Relaxed structures: amorphous Ni53B27Co20

A learned potential made each cell by melting and quenching, and DFT then relaxed it at 0 K.

A cell of the glass, with its volume free (B26Co20Ni52), relaxed in r2SCAN:
98
Lattice="9.714 0 0 0 9.714 0 0 0 9.714" pbc="T T T"
B 0.079 4.096 0.029
Co 3.567 8.487 0.211
Co 7.011 0.003 0.394
B 9.118 0.404 0.447
Ni 5.207 6.406 0.352
B 7.148 5.426 0.651
Ni 9.126 6.012 0.778
Ni 0.541 2.247 0.948
Ni 1.232 9.603 1.002
Ni 4.819 0.446 1.132
Co 1.581 7.196 1.097
Ni 4.209 2.898 1.163
Ni 8.184 3.729 1.297
Ni 3.379 5.119 1.641
B 3.58 7.087 1.598
Ni 8.846 8.444 1.616
B 2.25 2.98 1.809
Ni 6.3 2.034 1.925
Co 0.812 4.511 2.026
Ni 7.053 6.809 2.111
Ni 5.9 4.611 2.154
Ni 8.499 1.107 2.273
Ni 3.057 1.263 2.517
B 9.35 2.836 2.714
Ni 3.917 8.728 2.776
Ni 6.578 9.111 2.802
Ni 1.664 8.835 3.046
Co 8.387 5.246 3.126
Ni 0.25 6.909 3.085
Ni 4.951 6.725 3.151
Co 2.572 6.472 3.433
B 8.153 7.813 3.424
Co 7.447 3.216 3.539
B 4.254 4.926 3.486
Ni 1.051 1.624 3.561
Co 2.553 3.837 3.599
B 6.959 1.182 3.721
Ni 4.861 3.077 3.76
B 1.103 5.275 3.875
Co 4.978 0.763 4.02
Ni 9.306 9.205 4.043
B 6.645 7.299 4.138
B 3.097 2.07 4.375
Ni 0.054 3.741 4.41
Ni 6.245 5.188 4.439
B 5.203 8.392 4.413
Ni 8.666 1.59 4.716
Co 2.795 0.099 4.884
B 8.009 4.544 5.059
Ni 8.365 6.719 5.148
Ni 1.143 7.895 5.156
Ni 7.088 9.341 5.186
Ni 3.548 7.452 5.338
Ni 6.417 2.326 5.478
Ni 4.052 4.836 5.507
Ni 1.654 5.649 5.741
Ni 1.815 2.938 5.792
Co 0.852 0.71 6.005
Ni 5.931 7.047 6.016
Ni 4.062 2.037 6.149
Ni 4.824 9.37 6.149
B 9.52 2.658 6.152
Ni 9.291 4.709 6.531
B 5.2 3.633 6.651
Ni 6.889 4.684 6.691
B 0.203 6.742 6.675
Co 9.186 8.699 6.716
B 6.294 0.808 6.758
B 3.331 6.22 6.913
Ni 8.296 1.267 7.04
Co 2.829 0.185 7.416
Ni 1.883 7.612 7.397
Co 2.629 4.331 7.463
Ni 8.134 6.613 7.557
B 2.337 2.181 7.728
Ni 6.853 8.791 7.652
Ni 6.422 2.504 7.812
Co 4.856 5.282 7.815
Co 4.37 7.76 7.832
Co 0.49 2.978 8.003
B 6.154 6.816 8.098
Ni 4.177 2.852 8.443
Ni 5.044 0.488 8.458
Co 0.621 0.689 8.458
Ni 0.684 5.632 8.453
B 8.44 9.6 8.552
Ni 8.139 4.493 8.731
Co 9.699 8.002 9.037
B 1.885 8.835 8.991
Ni 2.946 6.194 9.126
Ni 8.133 1.989 9.376
B 5.602 8.428 9.367
B 4.092 4.573 9.542
Co 2.768 1.282 9.611
Ni 6.026 3.938 9.641
Ni 7.358 7.39 9.594
B 5.853 1.879 9.688
Ni 2.123 3.799 9.689

A cell of the glass, with its volume free (B28Co20Ni54), relaxed in r2SCAN:
102
Lattice="9.8073 0 0 0 9.8073 0 0 0 9.8073" pbc="T T T"
Ni 4.38 1.476 0.109
Ni 8.891 4.153 0.085
Ni 0.037 8.099 0.359
B 6.348 1.242 0.609
Ni 2.248 4.33 0.774
Ni 4.645 4.004 0.934
Co 5.822 7.487 0.919
Ni 3.655 8.862 1.012
Ni 7.696 9.142 1.049
Ni 0.842 2.405 1.088
Co 6.758 5.213 1.233
B 1.722 8.763 1.193
Ni 8.199 1.808 1.289
Co 1.959 6.787 1.514
Ni 9.356 5.953 1.585
B 7.661 7.091 1.757
Ni 0.282 0.165 1.859
Ni 3.188 2.469 1.969
Ni 4.247 6.006 2.021
Ni 5.515 0.119 2.074
Ni 6.06 2.57 2.285
Ni 8.248 3.921 2.393
B 3.172 4.388 2.579
B 5.514 4.55 2.706
B 6.722 8.392 2.744
Ni 0.947 4.361 2.844
Co 9.119 8.006 2.835
B 3.649 0.015 2.877
Ni 9.681 2.137 3.217
B 0.69 6.501 3.175
Co 1.926 8.484 3.198
Ni 7.73 0.353 3.271
Co 6.374 6.488 3.337
Ni 4.294 7.905 3.33
Ni 1.977 1.122 3.389
B 7.691 2.362 3.479
Ni 2.512 6.041 3.738
Ni 4.391 1.641 3.846
Ni 8.714 5.788 3.925
B 9.104 3.789 4.163
Ni 2.753 3.434 4.301
Co 6.596 3.994 4.33
Co 0.007 9.791 4.254
Co 4.621 5.297 4.471
Ni 5.839 9.194 4.476
B 0.819 3.01 4.809
Ni 6.437 1.611 4.911
Ni 7.853 7.875 4.934
Ni 3.353 9.659 4.902
Ni 0.591 7.435 5.012
B 7.003 5.884 5.239
B 7.722 0.1 5.286
Co 0.831 4.979 5.283
B 1.539 9.136 5.273
Co 8.808 2.019 5.477
B 2.837 5.27 5.541
Ni 3.138 7.408 5.628
Co 5.481 7.187 5.742
Ni 1.536 1.438 5.798
B 3.559 1.667 5.833
Ni 4.693 3.24 5.832
Co 8.312 4.434 5.857
B 9.109 6.316 5.966
B 6.924 2.872 6.24
Co 9.294 9.333 6.425
B 0.342 3.142 6.668
Co 2.37 3.687 6.694
B 7.57 1.175 6.844
Ni 6.676 9.117 6.841
Ni 4.463 0.019 6.891
Ni 6.274 4.493 7.039
Co 4.181 5.518 7.018
Ni 1.957 6.131 7.23
Ni 7.511 6.588 7.16
Ni 2.034 9.239 7.158
Ni 5.749 1.861 7.566
Co 9.588 5.035 7.618
Ni 0.085 7.389 7.613
Co 8.287 3.004 7.734
Ni 0.164 1.206 7.872
Ni 2.999 1.633 7.869
Ni 4.456 7.711 8
Ni 4.219 3.633 8.478
B 2.487 4.694 8.501
B 7.62 4.836 8.51
Co 8.2 8.722 8.516
B 0.52 9.133 8.476
B 6.413 7.678 8.553
Ni 1.102 3.232 8.669
B 3.65 9.555 8.756
Co 7.644 1.045 8.894
Ni 5.786 5.761 8.945
Ni 2.206 7.961 9.09
Ni 5.682 9.436 9.205
B 9.231 2.235 9.446
Ni 0.913 5.828 9.42
Ni 3.514 6.036 9.467
Ni 8.064 6.574 9.506
Ni 6.557 3.204 9.554
Ni 1.831 0.505 9.677
B 9.354 0.377 9.79
B 2.677 2.52 9.789

A cell of the glass, with its volume free (B26Co20Ni52), relaxed in r2SCAN:
98
Lattice="9.6981 0 0 0 9.6981 0 0 0 9.6981" pbc="T T T"
Ni 2.959 0.758 0.195
B 7.551 3.062 0.24
B 0.885 0.681 0.418
Ni 0.661 4.256 0.447
Ni 2.818 7.95 0.424
Ni 4.968 9.282 0.398
Co 4.097 5.846 0.5
Ni 9.287 8.791 0.494
Ni 6.497 7.038 0.613
Ni 6.639 1.268 0.778
Co 9.041 1.941 0.946
B 0.963 7.645 1.336
B 6.736 8.955 1.328
Ni 8.973 6.545 1.41
Ni 1.695 2.201 1.636
Co 4.428 2.25 1.568
Ni 5.72 4.738 1.842
Ni 2.83 4.305 1.856
B 3.616 9.336 1.909
Ni 8.259 4.072 1.986
Ni 4.637 7.512 2.137
Ni 1.633 9.395 2.059
B 7.211 5.92 2.221
Ni 8.204 0.061 2.379
B 0.186 3.009 2.601
B 4.025 5.617 2.624
Ni 2.261 6.869 2.57
Ni 0.741 4.935 2.746
Ni 5.444 0.053 2.793
Co 6.503 2.612 2.756
B 8.37 1.999 2.872
Co 7.023 7.778 2.929
Ni 3.24 1.257 3.334
Ni 0.126 8.125 3.409
Co 0.354 1.175 3.619
B 6.986 4.448 3.632
Ni 4.387 3.595 3.686
Ni 8.5 5.947 3.7
Ni 5.589 5.936 3.849
B 5.259 1.686 3.9
Ni 3.386 8.65 3.884
Ni 1.745 3.155 3.99
B 0.845 6.367 4.006
B 5.324 7.923 3.982
Ni 8.711 3.41 4.349
Ni 2.854 5.368 4.311
B 1.56 9.29 4.293
Ni 7.373 0.939 4.416
B 8.113 8.701 4.386
Ni 6.335 3.033 5.237
Ni 6.74 7.466 5.337
Co 5.274 9.431 5.292
Co 1.941 1.245 5.401
Ni 1.796 7.424 5.37
Ni 4.205 1.797 5.5
Ni 0.661 5.132 5.549
Ni 7.396 5.209 5.541
Ni 9.072 7.212 5.583
Co 9.613 9.575 5.633
Ni 4.938 4.818 5.818
Ni 4.323 7.133 5.783
Ni 2.882 3.677 6.112
B 6.179 1.349 6.279
B 2.905 5.705 6.285
Co 8.339 1.92 6.365
Co 0.7 2.922 6.416
B 8.638 3.968 6.422
Co 3.126 9.188 6.397
Ni 7.36 9.407 6.593
B 5.742 8.19 6.9
B 0.801 6.65 7.013
B 0.801 1.06 7.096
Co 4.816 2.813 7.446
Ni 6.682 4.29 7.53
Co 2.883 1.539 7.56
Ni 8.941 5.601 7.569
Ni 5.066 0.257 7.734
Ni 6.892 6.744 7.74
Ni 2.583 7.089 7.741
Ni 9.138 8.089 7.757
Co 1.518 4.67 7.859
Ni 4.03 5.07 7.944
Co 6.844 1.86 8.19
Co 8.931 0.742 8.398
Ni 8.837 3.309 8.389
Co 1.38 9.302 8.373
Ni 4.791 7.514 8.485
B 3.373 8.98 8.455
Co 1.127 2.209 8.841
B 5.721 5.57 8.98
Co 7.128 8.978 8.957
B 8.338 7.025 9.215
B 4.794 1.672 9.272
Ni 0.784 6.641 9.268
Ni 3.184 3.285 9.366
Ni 5.657 3.535 9.581
Ni 7.646 5.083 9.624
B 2.367 5.241 9.609

A cell of the glass, with its volume free (B28Co20Ni54), relaxed in r2SCAN:
102
Lattice="9.8147 0 0 0 9.8147 0 0 0 9.8147" pbc="T T T"
B 2.767 5.976 0.007
Co 2.586 7.998 0.003
Ni 9.167 4.242 0.193
Co 7.211 2.438 0.412
Co 6.191 7.15 0.392
B 4.162 7.077 0.726
Ni 8.569 8.182 0.685
Ni 3.246 2.8 0.849
Ni 6.949 4.857 0.814
B 0.859 8.276 0.759
B 8.689 6.089 0.941
B 5.352 3.018 1.141
Ni 1.516 4.423 1.217
Ni 4.431 9.073 1.166
B 7.788 0.655 1.27
Ni 4.449 4.979 1.304
B 1.565 1.678 1.507
Co 0.209 0.128 1.616
Ni 9.356 2.424 1.775
Ni 2.585 6.446 1.936
Ni 5.77 1.27 2.156
Co 6.637 8.9 2.24
Ni 0.206 7.173 2.27
Ni 2.188 8.731 2.311
Co 7.516 6.765 2.436
Ni 8.96 4.781 2.52
B 6.071 5.375 2.541
Ni 3.257 1.038 2.55
Ni 4.98 7.076 2.58
B 2.913 4.57 2.687
Ni 6.631 3.457 2.829
B 8.528 8.515 2.792
Co 4.245 3.115 3.03
Co 8.236 0.784 3.162
B 1.294 0.856 3.158
Ni 1.582 2.889 3.156
Co 1.184 5.367 3.538
Ni 4.655 9.146 3.728
B 6.389 0.256 3.926
Ni 0.151 9.081 3.956
Ni 8.652 3.024 4.141
Ni 4.938 5.204 4.134
B 1.279 7.437 4.08
Co 7.289 5.346 4.336
Co 3.169 7.029 4.282
Co 9.121 6.821 4.457
Co 2.471 9.543 4.486
B 9.308 4.835 4.588
Ni 5.218 1.591 4.687
Co 2.857 4.313 4.734
Ni 7.566 8.645 4.689
Co 0.485 1.331 5.025
B 4.674 3.43 4.977
Ni 2.924 1.964 5.109
Ni 5.524 7.282 5.163
Ni 7.516 1.254 5.297
Ni 0.756 3.645 5.466
Ni 6.575 3.475 5.556
Co 1.19 5.972 5.832
B 7.333 6.821 5.807
B 9.041 9.675 5.782
Ni 1.057 8.404 6.105
Ni 5.606 9.525 6.085
Co 3.448 8.417 6.249
B 2.059 0.472 6.339
Ni 3.694 5.8 6.304
Ni 8.58 5.327 6.401
Ni 8.86 2.596 6.728
Ni 8.709 7.865 6.748
Ni 4.079 3.444 6.841
B 2.209 4.42 6.753
Ni 6.05 5.476 6.818
B 4.79 7.209 7.052
Ni 5.986 2.031 7.339
Ni 1.869 2.423 7.277
Ni 7.647 0.165 7.374
Ni 0.339 0.58 7.362
Co 3.729 0.859 7.364
B 0.193 6.532 7.601
Ni 6.536 7.738 7.7
Ni 2.188 6.79 7.831
Co 0.437 4.482 7.873
B 2.303 9.078 7.899
B 5.651 0.228 8.005
Ni 7.504 3.951 8.175
B 7.667 1.912 8.291
Ni 4.415 8.618 8.503
Ni 0.435 8.381 8.623
B 8.223 8.566 8.614
B 3.348 2.365 8.707
B 9.127 2.725 8.729
Ni 2.741 4.339 8.72
Ni 4.495 6.124 8.729
B 6.384 5.511 8.789
Ni 8.27 6.35 8.787
Ni 5.199 3.751 9.059
Co 8.934 0.76 9.439
Ni 1.06 2.519 9.534
Ni 4.879 1.317 9.598
Ni 6.681 9.502 9.646
Ni 2.453 0.575 9.679
Ni 0.729 6.301 9.799
